Relaxed structures from a DFT study of the gas-phase ligand exchange GaF3 + Si2H6 → GaHF2 + SiH3SiH2F

They can include metastable forms and fragments. Learned potentials proposed many of the starting structures.

The products' complex (3 F, 1 Ga, 6 H and 2 Si atoms, singlet), relaxed in ωB97X-D3(BJ):
12
pbc="F F F"
Ga -2.066 0.352 -0.802
F -1.574 -0.621 -2.177
F -0.778 1.526 -0.416
F -1.197 -0.857 0.666
Si 1.794 0.098 -0.388
H 1.202 -0.276 -1.692
H 3.041 -0.686 -0.166
H 2.111 1.541 -0.31
Si 0.31 -0.48 1.315
H 0.034 0.577 2.312
H 0.643 -1.744 2.016
H -3.522 0.569 -0.357
